Relaxed point defects in Ag2AsCuS4 (I-4)

Each is one defect in a periodic cell, named by the atoms that it adds and removes. Nearby atoms may have rearranged, and its site needn't be the most stable one. Unless it was free, the lattice is the bulk crystal's, which may come from another functional.

One Ag vacancy (Ag11As6Cu6S24, charge -1), loosely relaxed in r2SCAN:
47
Lattice="-8.5444 2.8481 -5.1712 -2.8481 8.5444 5.1712 2.8481 8.5444 -5.1712" pbc="T T T"
Ag -5.739 8.588 -7.841
S -7.036 6.866 -6.48
S -4.314 10.25 -6.518
S -7.077 12.548 -6.48
As -5.695 5.676 -5.159
Ag -8.525 8.518 -5.163
Ag -2.817 8.583 -5.218
As -5.694 11.383 -5.199
Ag -8.539 14.233 -5.167
S -6.89 4.265 -4.007
S 1.185 7.123 -3.991
S -4.507 7.113 -3.921
S -6.867 10.026 -3.873
S -1.17 10.03 -3.88
S -4.541 12.777 -3.901
S -6.858 15.698 -3.888
Cu -5.681 2.88 -2.652
Ag -8.52 5.65 -2.68
Ag -2.862 5.712 -2.597
Cu -5.694 8.536 -2.585
Cu 0.02 8.507 -2.624
Ag -2.88 11.399 -2.593
Cu -5.691 14.236 -2.582
Ag -8.608 11.357 -2.535
Cu 0.03 14.243 -2.527
Ag -2.83 17.132 -2.506
S -4.246 4.02 -1.288
S -7.16 7.339 -1.313
S -1.456 7.384 -1.286
S -4.226 9.689 -1.27
S -7.167 13.075 -1.307
S -1.484 13.066 -1.286
S -4.218 15.376 -1.29
S -1.412 1.65 -1.179
S -9.961 9.73 -1.182
As -2.828 2.837 -0.032
Ag -5.668 5.725 0.01
As -8.556 8.528 -0.038
As -2.842 8.532 0.025
Ag -5.731 11.378 0.007
As -2.847 14.234 0.037
S -1.704 4.242 1.296
S -4.007 7.174 1.338
S -7.371 9.881 1.297
S -1.69 9.936 1.31
S -4.038 12.828 1.299
Cu -2.87 11.381 2.641

One Cu vacancy (Ag12As6Cu5S24, charge -1), relaxed in r2SCAN:
47
Lattice="-8.5444 2.8481 -5.1712 -2.8481 8.5444 5.1712 2.8481 8.5444 -5.1712" pbc="T T T"
Ag -5.673 8.451 -7.836
Cu -2.848 11.387 -7.748
Ag -5.731 14.261 -7.717
S -4.308 10.179 -6.469
S -7.099 6.853 -6.434
S -7.064 12.518 -6.441
As -5.697 5.664 -5.182
Ag -2.766 8.415 -5.24
As -5.657 11.36 -5.157
As -0.011 11.378 -5.172
As -5.71 17.104 -5.165
Ag -2.952 14.178 -5.081
Ag -8.416 14.3 -5.081
S -6.892 4.324 -3.855
S -4.556 7.082 -3.885
S 1.18 7.065 -3.865
S -6.878 9.997 -3.891
S -1.191 9.995 -3.89
S -4.672 12.767 -3.825
S -6.702 15.722 -3.826
Ag -2.872 11.467 -2.667
Ag -2.869 5.676 -2.633
Cu 0.002 8.534 -2.579
Cu -5.697 8.556 -2.57
Cu -0.021 14.263 -2.581
Ag -8.469 11.467 -2.54
Ag -2.961 17.069 -2.523
S -7.152 13.241 -1.356
S -4.217 15.234 -1.354
S -1.489 1.678 -1.314
S -4.241 4.021 -1.264
S -7.168 7.399 -1.285
S -1.5 7.376 -1.31
S -9.899 9.734 -1.329
S -4.22 9.732 -1.293
S -1.421 13.04 -1.262
Ag -5.746 11.517 -0.087
Ag -0.017 5.711 -0.006
As -2.865 8.55 -0.003
Ag -11.387 11.386 0
As -2.827 14.238 -0.023
S -7.354 9.98 1.243
S -1.706 4.234 1.292
S -4.055 7.18 1.286
S -1.665 9.923 1.275
S -3.993 12.854 1.279
Cu -2.828 11.372 2.582

One As vacancy (Ag12As5Cu6S24, charge -5), relaxed in r2SCAN:
47
Lattice="-8.5444 2.8481 -5.1712 -2.8481 8.5444 5.1712 2.8481 8.5444 -5.1712" pbc="T T T"
Ag -5.7 11.357 -10.126
Cu -2.718 11.113 -7.778
Ag -5.584 8.71 -7.56
Ag -5.727 13.953 -7.627
S -7.06 6.898 -6.508
S -4.336 10.469 -6.462
S -7.131 12.509 -6.279
Ag -3.17 8.6 -5.551
As -5.732 5.636 -5.211
As -0.004 11.373 -5.129
Ag -2.819 14.127 -4.878
Ag -8.487 8.586 -4.828
S -6.75 10 -4.001
S -1.267 10.016 -3.961
S -4.613 12.83 -3.951
S -4.559 7.038 -3.923
S -6.878 15.755 -3.89
S -6.747 4.21 -3.749
S 1.098 7.174 -3.629
Ag -8.372 11.364 -2.827
Cu -5.924 8.458 -2.683
Ag -3.108 11.39 -2.721
Cu -5.561 14.298 -2.622
Ag -2.856 17.067 -2.563
Ag -2.889 5.756 -2.523
Cu -0.029 8.797 -2.508
Cu 0.058 14.179 -2.507
S -4.311 9.547 -1.434
S -7.142 13.144 -1.433
S -4.188 3.961 -1.306
S -7.199 7.262 -1.261
S -1.449 7.406 -1.256
S -1.551 13.042 -1.345
S -1.415 1.645 -1.24
S -9.909 9.764 -1.248
S -4.275 15.495 -1.16
Ag 0.02 11.437 -0.364
Ag -5.503 11.512 -0.325
As -8.521 8.51 -0.019
As -2.863 8.55 0.001
As -2.793 14.326 0.072
S -7.189 9.942 1.1
S -1.604 4.2 1.319
S -3.996 7.1 1.334
S -1.702 9.94 1.326
S -4.053 12.894 1.285
Cu -2.864 11.416 2.595

One As vacancy (Ag12As5Cu6S24, charge -4, atomic moments summing to 0.8 μB), relaxed in r2SCAN:
47
Lattice="-8.5444 2.8481 -5.1712 -2.8481 8.5444 5.1712 2.8481 8.5444 -5.1712" pbc="T T T"
Ag -5.713 11.34 -10.201
Cu -2.851 11.284 -7.8
Ag -5.819 14.088 -7.666
Ag -5.575 8.753 -7.624
S -7.044 6.893 -6.474
S -4.257 10.363 -6.401
S -7.069 12.466 -6.39
Ag -3.085 8.547 -5.328
As -5.707 5.644 -5.222
As -0.002 11.378 -5.157
As -5.695 17.062 -5.177
Ag -2.823 14.123 -4.889
Ag -8.508 8.677 -4.834
S -6.718 10.034 -4.036
S -4.604 12.819 -3.955
S -4.599 7.04 -3.866
S -1.253 10.016 -3.94
S -6.881 15.743 -3.851
S -6.85 4.305 -3.813
S 1.102 7.099 -3.715
Ag -8.36 11.336 -2.832
Cu -5.945 8.523 -2.66
Ag -3.076 11.408 -2.723
Cu -0.003 8.738 -2.558
Cu -5.559 14.283 -2.623
Ag -2.851 17.074 -2.595
Ag -2.88 5.743 -2.545
Cu 0.026 14.193 -2.522
S -4.295 9.578 -1.426
S -7.124 13.116 -1.426
S -1.424 1.65 -1.269
S -4.197 3.974 -1.312
S -1.45 7.402 -1.286
S -9.911 9.752 -1.264
S -1.489 13.007 -1.294
S -7.191 7.293 -1.23
S -4.239 15.47 -1.181
Ag 0.099 11.34 -0.191
Ag -5.586 11.435 -0.23
As -2.853 8.553 -0.018
As -2.81 14.251 0.038
S -7.293 9.952 1.179
S -1.625 4.254 1.277
S -4.007 7.116 1.308
S -1.664 9.934 1.311
S -4.047 12.853 1.286
Cu -2.818 11.398 2.604

One interstitial S atom (Ag12As6Cu6S25, charge -2), loosely relaxed in r2SCAN:
49
Lattice="-8.5444 2.8481 -5.1712 -2.8481 8.5444 5.1712 2.8481 8.5444 -5.1712" pbc="T T T"
Ag -5.751 8.472 -7.785
Ag -5.79 14.135 -7.766
Cu -2.785 11.397 -7.666
S -7.043 6.751 -6.478
S -4.371 10.246 -6.452
S -7.125 12.629 -6.267
Ag -8.361 8.739 -5.471
Ag -3.137 8.407 -5.214
As -5.73 5.626 -5.127
As -5.719 11.395 -5.086
Ag 2.513 8.745 -5.026
Ag -8.179 14.64 -4.989
As -5.666 17.163 -5.022
As -0.14 11.6 -4.897
S -1.058 9.665 -4.175
S -6.889 4.226 -3.859
S -4.685 7.031 -3.751
S -6.975 10.015 -3.824
S -4.417 12.627 -3.792
S 1.139 7.118 -3.674
S -6.621 15.78 -3.567
Ag -3.108 10.415 -3.061
S -1.403 12.958 -2.827
Ag -2.879 5.771 -2.516
Cu -5.923 8.508 -2.515
Ag -8.732 11.337 -2.49
Cu 0.005 8.636 -2.443
Cu -5.471 14.001 -2.387
Ag -2.84 17.068 -2.343
S -1.589 7.528 -1.264
S -7.184 13.004 -1.254
S -1.641 1.879 -1.196
S -4.304 4.134 -1.195
S -7.287 7.321 -1.166
S -1.576 11.709 -1.24
S -4.498 9.669 -1.14
S -4.267 15.435 -1.1
S -10.056 9.721 -1.028
As -2.671 14.231 0.001
Ag -5.675 5.864 0.139
As -2.915 8.668 0.096
Ag -5.544 11.607 0.157
S -1.267 4.397 1.119
S -3.915 7.279 1.45
S -7.275 9.989 1.376
S -1.727 10.009 1.382
S -3.968 13.041 1.459
Cu -2.436 5.743 2.466
Cu -2.97 11.401 2.65

One interstitial S atom (Ag12As6Cu6S25, charge -1, atomic moments summing to 0.8 μB), relaxed in r2SCAN:
49
Lattice="-8.5444 2.8481 -5.1712 -2.8481 8.5444 5.1712 2.8481 8.5444 -5.1712" pbc="T T T"
Ag -5.798 8.479 -7.743
Cu -2.793 11.383 -7.668
Ag -5.714 14.164 -7.7
S -7.092 6.821 -6.399
S -4.384 10.254 -6.447
S -7.099 12.595 -6.329
Ag -3.161 8.427 -5.197
As -5.759 5.656 -5.089
Ag 2.558 8.709 -5.057
As -5.711 11.407 -5.098
As -0.109 11.519 -4.986
Ag -2.846 14.38 -4.997
As -5.684 17.13 -5.033
Ag -8.23 14.312 -4.798
S -1.087 9.681 -4.169
S -6.896 4.217 -3.849
S -6.939 10.05 -3.813
S -4.485 12.675 -3.767
S -4.674 7.034 -3.721
S 1.146 7.101 -3.729
S -6.73 15.781 -3.611
Ag -3.13 10.51 -3.051
S -1.293 12.944 -2.867
Ag -2.882 5.724 -2.504
Cu -5.84 8.567 -2.506
Cu 0.019 8.604 -2.488
Ag -8.68 11.384 -2.477
Cu -5.569 14.098 -2.414
Ag -2.846 17.025 -2.386
S -1.607 1.834 -1.256
S -1.595 7.539 -1.317
S -1.488 11.725 -1.318
S -4.315 4.114 -1.188
S -7.234 7.362 -1.17
S -7.213 13.054 -1.219
S -10.012 9.733 -1.072
S -4.465 9.723 -1.099
S -4.315 15.461 -1.115
Ag 0.101 5.969 -0.225
As -2.729 14.236 -0.028
As -2.878 8.689 0.08
Ag -5.655 11.597 0.216
S -1.255 4.309 1.115
S -3.889 7.28 1.433
S -7.308 9.946 1.387
S -1.691 10.032 1.408
S -3.988 13.014 1.435
Cu -2.354 5.749 2.391
Cu -2.918 11.433 2.672

One interstitial Ag atom (Ag13As6Cu6S24, charge +1), relaxed in r2SCAN:
49
Lattice="-8.5444 2.8481 -5.1712 -2.8481 8.5444 5.1712 2.8481 8.5444 -5.1712" pbc="T T T"
Cu -2.837 11.385 -7.751
Ag -5.962 8.651 -7.698
S -7.023 12.343 -6.603
S -7.121 6.825 -6.475
S -4.283 10.155 -6.501
As -5.712 5.692 -5.187
As -5.655 11.272 -5.199
Ag -7.195 14.242 -5.22
Ag -2.975 14.221 -5.179
Ag -2.837 8.597 -5.11
As -0.065 11.405 -5.117
S -6.857 4.308 -3.886
S -4.54 7.079 -3.914
S 1.069 7.191 -3.926
S -6.857 9.918 -3.932
S -4.579 12.734 -3.876
S -1.268 10.089 -3.789
S -6.842 16.02 -3.717
Cu -5.725 14.282 -2.678
Ag -8.52 5.693 -2.601
Cu -5.691 8.489 -2.586
Cu -0.217 8.517 -2.583
Ag -8.356 11.351 -2.59
Ag -2.885 17.121 -2.586
Ag -2.981 5.693 -2.533
Ag -2.979 11.421 -2.429
S -1.572 13.291 -1.386
S -1.547 1.717 -1.26
S -7.208 7.413 -1.298
S -9.904 9.798 -1.273
S -7.17 13.135 -1.344
S -4.339 15.487 -1.307
S -4.293 4.009 -1.233
S -1.532 7.316 -1.229
S -4.278 9.648 -1.243
Ag -5.649 11.508 -0.067
Ag -0.025 0.072 -0.009
Ag -0.039 5.619 0.006
As -8.486 8.686 0.006
As -2.965 14.373 -0.014
As -2.963 8.417 0.052
Ag -1.404 11.454 0.087
S -1.704 4.213 1.348
S -4.141 7.06 1.308
S -7.291 10.055 1.255
S -4.074 12.95 1.311
S -1.848 9.665 1.545
Cu -2.746 5.767 2.589
Cu -2.945 11.437 2.565

One interstitial Cu atom (Ag12As6Cu7S24, charge +1), relaxed in r2SCAN:
49
Lattice="-8.5444 2.8481 -5.1712 -2.8481 8.5444 5.1712 2.8481 8.5444 -5.1712" pbc="T T T"
Ag -5.696 8.655 -7.882
S -6.827 12.535 -6.647
S -7.03 6.93 -6.507
S -4.227 10.2 -6.496
As -5.693 5.738 -5.194
As -5.603 11.349 -5.213
Ag -8.547 8.473 -5.146
Ag -2.815 8.599 -5.126
Ag 2.819 8.559 -5.125
As -0.036 11.434 -5.112
Cu -8.516 15.764 -5.141
S -6.869 4.368 -3.901
S -4.534 7.129 -3.901
S -6.857 10.024 -3.936
S -4.502 12.772 -3.901
S -6.778 15.769 -3.897
S 1.063 7.166 -3.842
S -1.18 10.049 -3.812
Ag -8.473 5.919 -2.739
Ag -8.527 11.42 -2.698
Cu -5.677 2.915 -2.609
Cu -5.684 8.591 -2.61
Ag -2.94 11.307 -2.582
Cu -5.681 14.172 -2.596
Ag -2.957 5.785 -2.495
Ag -2.877 17.171 -2.503
Cu -0.069 8.614 -2.429
Cu -0.046 14.301 -2.445
S -7.125 7.444 -1.292
S -9.892 9.787 -1.283
S -7.2 13.101 -1.334
S -1.627 13.125 -1.294
S -4.302 15.452 -1.293
S -1.485 1.751 -1.218
S -4.255 4.034 -1.246
S -1.51 7.397 -1.191
S -4.293 9.713 -1.222
Ag -5.711 5.724 0.004
As -8.452 8.656 -0.022
Ag -0.032 10.269 0.028
Ag -5.697 11.505 -0.016
As -2.965 8.514 0.077
As -2.971 14.334 0.056
S -1.767 4.317 1.348
S -7.324 10.021 1.295
S -4.121 12.958 1.339
S -4.121 7.153 1.367
S -1.907 9.929 1.448
Cu -2.956 11.58 2.677

One interstitial As atom (Ag12As7Cu6S24, charge +3), loosely relaxed in r2SCAN:
49
Lattice="-8.5444 2.8481 -5.1712 -2.8481 8.5444 5.1712 2.8481 8.5444 -5.1712" pbc="T T T"
Ag -5.653 8.478 -7.788
Cu -2.955 11.478 -7.672
Ag -5.697 14.271 -7.664
S -7.157 6.925 -6.479
S -4.387 10.217 -6.435
S -7.047 12.557 -6.431
Ag -8.459 2.912 -5.159
Ag -2.809 8.644 -5.157
Ag -2.878 14.142 -5.181
As -5.777 16.921 -5.163
As -5.748 5.888 -5.143
Ag -8.49 8.643 -5.149
As -5.707 11.393 -5.111
S -6.845 4.398 -3.879
S 1.285 7.101 -3.917
S -4.516 7.218 -3.858
S -1.09 9.995 -3.863
S -6.916 15.553 -3.898
S -6.884 10.061 -3.796
S -4.497 12.733 -3.815
Ag -2.798 11.331 -2.666
Ag -2.922 5.684 -2.648
Cu 0.13 8.519 -2.605
Cu -5.535 14.291 -2.572
Cu -5.677 8.635 -2.484
Ag -8.489 11.41 -2.365
S -1.404 7.353 -1.4
S -1.406 13.039 -1.362
S -4.192 3.999 -1.294
S -7.17 13.317 -1.307
S -4.118 15.498 -1.314
S -1.46 1.657 -1.235
S -7.098 7.382 -1.237
S -9.908 9.666 -1.238
S -4.138 9.787 -1.125
As -2.672 14.332 -0.127
As -2.818 2.87 0.042
As -2.669 8.403 0.026
Ag -0.044 11.311 -0.044
Ag -7.157 11.536 0.245
As -4.783 10.753 0.885
S -3.934 7.045 1.228
S -1.574 4.236 1.259
S -1.582 9.84 1.334
S -3.918 12.986 1.272
S -7.634 9.655 1.595
Ag -5.53 8.5 2.425
Cu -2.861 11.33 2.527
Cu -2.752 5.637 2.571

One interstitial As atom (Ag12As7Cu6S24, charge +1), relaxed in r2SCAN:
49
Lattice="-8.5444 2.8481 -5.1712 -2.8481 8.5444 5.1712 2.8481 8.5444 -5.1712" pbc="T T T"
Ag -5.581 8.542 -7.898
Ag -5.654 14.065 -7.789
S -4.318 10.281 -6.52
S -6.997 7.047 -6.352
S -7.089 12.552 -6.418
As -5.653 5.745 -5.172
As -5.698 11.398 -5.174
Ag -2.934 8.725 -5.082
Ag -3.132 14.451 -5.121
As -5.738 17.127 -5.144
As -0.062 11.517 -5.013
S -6.968 15.593 -4.074
S -6.767 4.278 -3.917
S -4.449 7.053 -3.851
S 1.225 7.109 -3.914
S -6.797 9.983 -3.888
S -1.094 9.979 -3.816
S -4.521 12.739 -3.839
Ag -3.106 16.556 -2.988
Ag -2.927 11.191 -2.688
Cu -5.611 14.386 -2.727
Cu -5.689 8.447 -2.573
Ag -2.815 5.621 -2.544
Cu 0.088 8.465 -2.544
Ag -8.472 11.287 -2.52
Cu -0.013 14.125 -2.536
Cu -5.634 3.089 -2.322
S -7.24 13.247 -1.489
S -7.314 7.389 -1.42
S -9.962 9.656 -1.378
S -1.634 13.062 -1.435
S -1.482 7.416 -1.301
S -4.281 9.67 -1.279
S -4.351 15.464 -1.201
S -1.3 1.815 -1.095
S -4.254 4.256 -1.003
Ag -6.133 11.298 -0.547
Ag -0.178 11.416 -0.114
As -2.826 8.563 0.023
Ag -11.261 11.303 0.016
As -2.827 14.296 -0.046
Ag -0.074 5.792 0.071
S -3.928 7.027 1.227
S -1.586 9.905 1.339
S -3.965 12.905 1.291
S -1.594 4.211 1.403
S -6.998 10.335 1.715
As -4.802 10.37 1.89
Cu -2.551 11.567 2.586

One interstitial As atom (Ag12As7Cu6S24, charge +2, atomic moments summing to 0.7 μB), relaxed in r2SCAN:
49
Lattice="-8.5444 2.8481 -5.1712 -2.8481 8.5444 5.1712 2.8481 8.5444 -5.1712" pbc="T T T"
Ag -5.665 8.487 -7.781
Cu -2.953 11.524 -7.661
Ag -5.718 14.291 -7.641
S -7.157 6.923 -6.467
S -4.373 10.225 -6.429
S -7.048 12.54 -6.438
Ag -8.424 2.948 -5.168
Ag -2.81 8.611 -5.173
Ag -2.869 14.149 -5.177
As -5.747 5.893 -5.134
Ag -8.467 8.617 -5.141
As -5.708 11.39 -5.111
As -5.803 16.918 -5.119
S 1.308 7.121 -3.943
S -1.099 9.987 -3.865
S -6.961 15.513 -3.909
S -6.86 4.438 -3.845
S -4.507 7.215 -3.829
S -6.877 10.055 -3.786
S -4.509 12.745 -3.819
Ag -2.89 5.681 -2.651
Ag -2.798 11.342 -2.682
Cu 0.129 8.507 -2.617
Cu -5.551 14.301 -2.568
Cu -5.677 8.63 -2.466
Ag -8.484 11.383 -2.358
S -1.372 7.327 -1.385
S -1.425 13.05 -1.373
S -4.177 4.004 -1.288
S -7.204 13.336 -1.307
S -4.107 15.499 -1.332
S -1.46 1.659 -1.248
S -7.112 7.396 -1.209
S -9.918 9.657 -1.224
S -4.117 9.784 -1.142
Ag -0.082 11.308 -0.076
As -2.682 14.337 -0.117
As -2.805 2.853 0.035
As -2.635 8.4 0.035
Ag -7.164 11.508 0.222
As -4.789 10.757 0.789
S -3.917 7.049 1.225
S -1.592 4.234 1.268
S -1.547 9.823 1.343
S -3.864 12.992 1.293
S -7.708 9.625 1.647
Ag -5.543 8.54 2.355
Cu -2.851 11.315 2.517
Cu -2.753 5.64 2.579

S in place of one Ag atom (Ag11As6Cu6S25, charge +1), loosely relaxed in r2SCAN:
48
Lattice="-8.5444 2.8481 -5.1712 -2.8481 8.5444 5.1712 2.8481 8.5444 -5.1712" pbc="T T T"
Ag -5.757 8.648 -7.846
S -4.333 10.298 -6.553
S -7.041 6.844 -6.537
S -7.033 12.637 -6.443
As -5.604 5.741 -5.191
Ag -8.419 8.55 -5.23
Ag -2.839 8.688 -5.238
S 2.174 8.663 -5.2
As -5.678 11.418 -5.185
Ag -8.556 14.246 -5.132
As -0.052 11.486 -5.047
S -6.745 4.367 -3.961
S -4.452 7.188 -3.952
S 1.091 7.379 -3.986
S -6.835 10.042 -3.876
S -4.512 12.818 -3.917
S -6.872 15.717 -3.871
S -1.235 10.083 -3.83
Ag -2.936 16.73 -2.812
Ag -8.461 5.641 -2.674
Cu -5.631 2.866 -2.645
Ag -2.876 5.76 -2.629
Cu -5.678 8.539 -2.594
Ag -3.011 11.359 -2.562
Cu -5.709 14.251 -2.608
Cu -0.042 8.697 -2.467
Ag -8.545 11.354 -2.52
Cu 0.13 14.153 -2.441
S -1.639 1.486 -1.285
S -4.183 4.009 -1.31
S -7.101 7.312 -1.305
S -1.436 7.365 -1.291
S -1.486 13.011 -1.338
S -7.126 13.071 -1.305
S -9.846 9.677 -1.184
S -4.245 9.66 -1.211
S -4.3 15.345 -1.236
As -2.891 14.131 -0.063
Ag -5.616 5.736 0.016
As -8.48 8.478 -0.013
As -2.805 8.516 0.031
Ag -5.726 11.384 0.028
S -1.603 4.254 1.307
S -3.863 7.067 1.334
S -7.33 9.856 1.33
S -1.653 9.896 1.325
S -4.014 12.819 1.363
Cu -2.884 11.272 2.663

S in place of one Cu atom (Ag12As6Cu5S25, charge +1), loosely relaxed in r2SCAN:
48
Lattice="-8.5444 2.8481 -5.1712 -2.8481 8.5444 5.1712 2.8481 8.5444 -5.1712" pbc="T T T"
Ag -5.833 8.377 -7.94
Cu -2.915 11.335 -7.786
Ag -5.822 14.333 -7.713
S -4.457 10.114 -6.708
S -7.109 12.527 -6.559
S -7.126 6.825 -6.436
As -5.641 11.408 -5.349
Ag -8.472 14.291 -5.283
Ag -8.476 8.627 -5.128
As -5.81 5.809 -5
Ag -3.094 8.903 -5.016
S -4.356 12.802 -4.342
S 1.159 7.086 -4.014
S -6.848 15.774 -4.048
S -1.143 9.979 -3.892
S -6.794 10.139 -3.916
S -6.926 4.377 -3.767
S -4.55 7.166 -3.803
Ag -2.943 11.451 -2.822
Cu 0.018 8.451 -2.629
Cu -5.679 8.704 -2.57
Ag -8.392 11.541 -2.583
Ag -3.04 16.927 -2.604
Ag -2.927 5.714 -2.509
S -5.712 13.889 -1.852
S -4.236 3.921 -1.361
S -7.206 7.493 -1.405
S -9.898 9.849 -1.425
S -1.51 13.066 -1.417
S -1.539 1.544 -1.324
S -1.446 7.351 -1.304
S -4.097 9.749 -1.337
S -4.51 15.311 -0.955
S -7.002 12.884 -0.637
Ag -5.533 5.905 -0.257
As -8.607 8.609 -0.114
As -2.857 2.808 -0.045
As -2.768 8.564 -0.008
Ag -11.295 11.457 -0.029
As -2.782 14.074 0.071
Ag -5.339 10.982 0.418
S -1.708 4.258 1.206
S -4.011 7.224 1.28
S -7.432 9.907 1.279
S -1.583 9.979 1.252
S -3.98 12.839 1.471
Cu -2.826 5.725 2.552
Cu -2.858 11.229 2.636

Ag in place of one S atom (Ag13As6Cu6S23, charge +1), relaxed in r2SCAN:
48
Lattice="-8.5444 2.8481 -5.1712 -2.8481 8.5444 5.1712 2.8481 8.5444 -5.1712" pbc="T T T"
Ag -5.727 8.37 -7.8
Cu -2.415 10.873 -7.373
Ag -6.025 14.425 -7.411
S -4.479 10.424 -6.827
S -7.205 12.532 -6.493
S -7.047 6.838 -6.388
Ag -2.965 8.744 -5.428
Ag -8.465 8.592 -5.211
As -5.713 11.487 -5.204
As 0.066 11.389 -5.11
As -5.77 5.591 -5.042
S -4.484 7.136 -4.023
S -6.774 10.046 -3.923
S -1.213 10.008 -3.924
S -4.511 12.846 -3.93
S -6.809 15.708 -3.885
S 1.117 7.012 -3.807
Ag -7.019 3.927 -3.428
Ag -2.921 5.737 -2.681
Ag -8.496 11.417 -2.652
Cu -5.652 8.489 -2.639
Cu -0.135 8.509 -2.629
Ag -2.884 11.423 -2.593
Cu -5.694 14.23 -2.542
Ag -2.825 17.147 -2.469
S -7.136 7.38 -1.351
S -4.136 3.995 -1.261
S -1.506 7.336 -1.277
S -4.216 9.692 -1.319
S -9.865 9.757 -1.296
S -7.215 13.098 -1.293
S -1.48 13.106 -1.309
S -4.226 15.413 -1.273
S -1.355 1.727 -1.238
Ag -5.608 11.503 -0.153
Ag -0.27 16.819 -0.24
Ag -5.626 5.741 0
As -8.504 8.549 0
As -2.842 8.558 -0.004
Ag -0.005 11.457 -0.024
As -2.884 14.214 0.018
S -7.235 9.952 1.193
S -1.659 4.313 1.276
S -4.028 7.214 1.312
S -1.661 9.938 1.279
S -4.02 12.838 1.314
Cu -2.842 5.758 2.613
Cu -2.756 11.408 2.592

Ag in place of one S atom (Ag13As6Cu6S23, charge -1), loosely relaxed in r2SCAN:
48
Lattice="-8.5444 2.8481 -5.1712 -2.8481 8.5444 5.1712 2.8481 8.5444 -5.1712" pbc="T T T"
Ag -5.571 8.418 -7.969
Cu -2.441 11.005 -7.189
Ag -6.214 14.302 -7.165
S -4.519 10.476 -6.818
S -6.97 6.921 -6.536
S -7.379 12.44 -6.18
Ag -2.757 8.845 -5.534
As -5.627 5.58 -5.285
Ag -8.423 8.488 -5.134
As -5.739 11.39 -5.096
Ag 2.639 8.418 -5.038
Ag -8.432 14.529 -4.989
As 0.121 11.458 -4.943
S -4.217 7.089 -4.361
S -6.543 15.9 -3.957
S -4.431 12.754 -3.946
S -6.761 9.889 -3.771
S -1.223 10.061 -3.8
S 1.02 7.014 -3.693
Ag -6.82 4.3 -3.194
Cu -5.579 8.164 -2.908
Ag -3.023 5.707 -2.662
Ag -8.618 11.35 -2.689
Cu -5.517 14.315 -2.699
Cu -0.236 8.511 -2.5
Ag -3.017 11.358 -2.363
Cu -0.046 14.394 -2.447
S -6.752 6.477 -1.936
S -7.141 13.142 -1.633
S -4.362 9.488 -1.365
S -4.077 15.458 -1.377
S -1.591 7.256 -1.158
S -1.485 13.09 -1.231
S -1.282 1.788 -1.056
S -4.092 4.062 -1.051
S -9.97 9.909 -1.142
Ag -5.638 11.529 -0.321
As -8.269 8.741 -0.207
As -2.892 14.249 0.033
As -2.933 8.551 0.052
Ag -5.593 5.947 0.164
S -1.725 9.991 1.245
S -7.367 10.318 1.209
S -4.089 12.839 1.239
S -1.649 4.375 1.5
S -4.124 7.364 1.52
Cu -2.791 11.462 2.596
Ag -5.841 9.004 2.683

Ag in place of one S atom (Ag13As6Cu6S23, charge -3), relaxed in r2SCAN:
48
Lattice="-8.5444 2.8481 -5.1712 -2.8481 8.5444 5.1712 2.8481 8.5444 -5.1712" pbc="T T T"
Ag -5.823 8.693 -7.951
Cu -2.8 10.894 -7.377
Ag -6.326 14.369 -7.138
S -7.084 6.909 -6.82
S -4.358 9.963 -6.177
S -7.207 12.436 -6.084
As -5.975 5.607 -5.325
Ag -8.419 8.495 -5.343
Ag -8.003 3.415 -5.188
As -5.696 17.105 -5.153
Ag -2.495 8.483 -5.035
As -5.661 11.3 -4.961
Ag -2.889 14.128 -4.927
S -4.677 7.101 -4.22
S 1.781 7.718 -3.963
S -6.849 15.737 -3.851
S -6.947 9.94 -3.777
S -0.911 10.036 -3.795
S -4.561 12.69 -3.624
Ag -6.934 4.57 -3.001
Ag -2.975 5.593 -2.955
Cu -5.766 8.322 -2.665
Ag -2.71 11.3 -2.618
Ag -8.695 11.45 -2.637
Cu 0.204 8.414 -2.527
Cu -5.725 14.318 -2.496
S -4.852 4.361 -1.746
S -1.458 7.188 -1.552
S -4.207 9.508 -1.463
S -7.276 13.09 -1.381
S -1.496 13.131 -1.381
S -1.335 1.716 -1.316
S -4.124 15.381 -1.338
S -7.181 7.285 -1.202
S -9.92 9.727 -1.247
Ag -5.824 11.19 -0.253
As -2.795 8.401 -0.165
As -2.788 2.959 -0.086
Ag -0.123 11.598 0.006
As -2.753 14.3 0.148
S -4.206 12.686 0.953
S -1.763 9.902 1.136
S -1.43 4.233 1.297
S -3.962 7.115 1.25
S -7.373 9.94 1.331
Cu -2.971 11.483 2.38
Cu -2.756 5.675 2.52
Ag -5.571 8.57 2.694

Cu in place of one S atom (Ag12As6Cu7S23, charge +1), loosely relaxed in r2SCAN:
48
Lattice="-8.5444 2.8481 -5.1712 -2.8481 8.5444 5.1712 2.8481 8.5444 -5.1712" pbc="T T T"
Ag -5.651 8.555 -7.732
Cu -2.465 10.995 -7.565
Ag -6.012 14.352 -7.456
S -4.626 10.931 -7.32
S -6.983 6.865 -6.429
S -7.424 12.657 -6.363
As -5.766 11.627 -5.336
Ag -8.449 8.573 -5.205
As -5.82 5.533 -5.057
As 0.06 11.347 -5.123
Ag -2.552 8.162 -4.806
S -6.698 10.048 -4.05
S -4.549 12.897 -3.983
S -4.581 7.025 -3.901
S 1.083 7.039 -3.825
S -1.27 10.081 -3.842
S -6.82 15.741 -3.826
Cu -6.955 4.061 -3.557
Ag -8.437 11.323 -2.729
Ag -2.875 5.675 -2.641
Cu -5.709 8.541 -2.645
Cu -0.155 8.533 -2.624
Ag -3.014 11.493 -2.555
Cu -5.736 14.21 -2.528
S -7.164 7.36 -1.38
S -4.171 15.361 -1.353
S -4.148 3.948 -1.256
S -1.504 7.318 -1.257
S -9.858 9.734 -1.302
S -4.211 9.661 -1.329
S -7.241 13.051 -1.293
S -1.467 13.094 -1.321
S -1.332 1.68 -1.216
Ag -5.605 11.479 -0.168
Ag -0.116 16.88 -0.101
Ag -5.638 5.739 -0.023
As -8.507 8.522 -0.005
As -2.853 8.527 0.013
As -2.859 14.198 0.002
Ag -0.15 11.557 0.166
S -1.639 4.266 1.242
S -7.192 9.902 1.17
S -4.021 7.149 1.298
S -4.014 12.816 1.289
S -1.704 9.877 1.361
Cu -2.793 5.708 2.59
Cu -2.763 11.434 2.624
Ag -5.616 8.597 2.664
